Relaxed structures: VN on CdSe(0001)

The contact is strained to fit the semiconductor's face, in one or more orientations, and the learned potential PET-MAD chose the terminations. DFT then relaxed each cell, with the semiconductor's middle held.

A periodic cell with two interfaces (Cd21N35Se25V37), relaxed in r2SCAN:
118
Lattice="0 7.5277 0 -6.5192 -3.7639 0 0.6955 -3.0865 40.4869" pbc="T T T"
Se -2.173 -1.255 1.332
Se -4.346 2.509 1.332
Se 0 2.509 1.332
Cd -4.346 0 2.212
Cd 0 0 2.212
Cd -2.173 3.764 2.212
Se -4.346 0 4.877
Se 0 0 4.877
Se -2.173 3.764 4.877
Cd -2.173 -1.255 5.757
Cd -4.346 2.509 5.757
Cd 0 2.509 5.757
Se -2.182 -1.305 8.424
Se -4.251 2.518 8.415
Se -0.028 2.544 8.399
Cd 0.016 -0.008 9.057
Cd -4.327 0.01 9.266
Cd -2.121 3.746 9.57
Se -5.776 -3.712 11.714
Se -2.458 0.946 11.698
Se -5.414 -0.278 11.857
Se -2.227 4.421 12.11
V -1 0.013 13.413
V -5.739 -1.988 13.604
V -2.042 2.396 13.624
V -3.783 0.298 13.668
V -4.822 3.099 13.762
V -0.227 4.483 13.75
N -2.58 -0.785 14.523
N 0.079 6.17 14.601
N -3.564 1.921 14.701
N -4.536 -2.906 14.798
N -5.405 -0.271 14.752
N -0.762 1.391 14.775
N -1.67 4.018 14.83
V -1.581 -1.719 15.821
V -6.073 -3.638 15.925
V -4.026 -1.257 15.888
V -5.134 1.421 15.88
V -3.199 3.582 15.867
V -2.432 0.711 15.968
V -0.436 3.012 16.08
N -5.69 -1.904 17.041
N -4.737 2.976 17.139
N -0.165 4.674 17.102
N -2.945 -2.407 17.157
N -1.135 -0.242 17.161
N -3.949 0.288 17.201
N -2.048 2.381 17.153
V 0.21 -1.253 18.29
V -5.628 -0.349 18.333
V -1.607 3.935 18.296
V -4.663 -2.914 18.366
V -0.648 1.446 18.369
V -2.697 -0.808 18.476
V -3.63 1.906 18.507
N -1.413 -1.896 19.457
N -2.301 0.796 19.53
N -5.264 1.313 19.537
N -3.285 3.627 19.499
N -6.139 -3.53 19.621
N -4.253 -1.312 19.576
N -0.565 2.988 19.673
V -5.806 -1.882 20.623
V -3.936 0.423 20.682
V -2.262 2.394 20.672
V -4.769 2.913 20.658
V -2.86 -2.346 20.819
V -1.267 -0.435 20.813
V -0.37 4.726 20.841
N -4.578 -2.946 21.946
N -5.509 -0.236 21.945
N -0.875 1.365 21.947
N 0.114 -1.31 21.986
N -2.764 -0.734 22.007
N -3.667 1.905 22.014
N -1.821 4 21.994
V -1.488 -1.87 23.16
V -4.287 -1.353 23.192
V 0.346 0.337 23.198
V -0.518 2.982 23.185
V -2.361 1.009 23.267
V -5.098 1.239 23.283
V -3.52 3.478 23.275
N -5.829 -1.861 24.132
N -4.885 -4.54 24.363
N -3.981 0.308 24.37
N -2.109 2.427 24.371
N -3.032 -2.429 24.486
N -1.205 -0.229 24.487
N -0.212 4.617 24.489
V 0.168 -1.22 25.238
V -2.855 -0.745 25.23
V -1.757 3.926 25.234
Se -5.847 -4.347 27.629
Se -3.637 -0.598 27.629
Se -1.474 3.207 27.636
Cd -3.645 -3.098 28.543
Cd -5.816 0.688 28.54
Cd -1.494 0.672 28.537
Se -3.66 -3.09 31.195
Se -5.817 0.672 31.192
Se -1.477 0.685 31.19
Cd -5.832 -4.346 32.078
Cd -3.645 -0.579 32.078
Cd -1.48 3.193 32.077
Se -5.824 -4.341 34.73
Se -3.651 -0.577 34.73
Se -1.478 3.187 34.73
Cd -3.651 -3.087 35.61
Cd -5.824 0.677 35.61
Cd -1.478 0.677 35.61
Se -3.651 -3.087 38.275
Se -5.824 0.677 38.275
Se -1.478 0.677 38.275
Cd -5.824 -4.341 39.155
Cd -3.651 -0.577 39.155
Cd -1.478 3.187 39.155
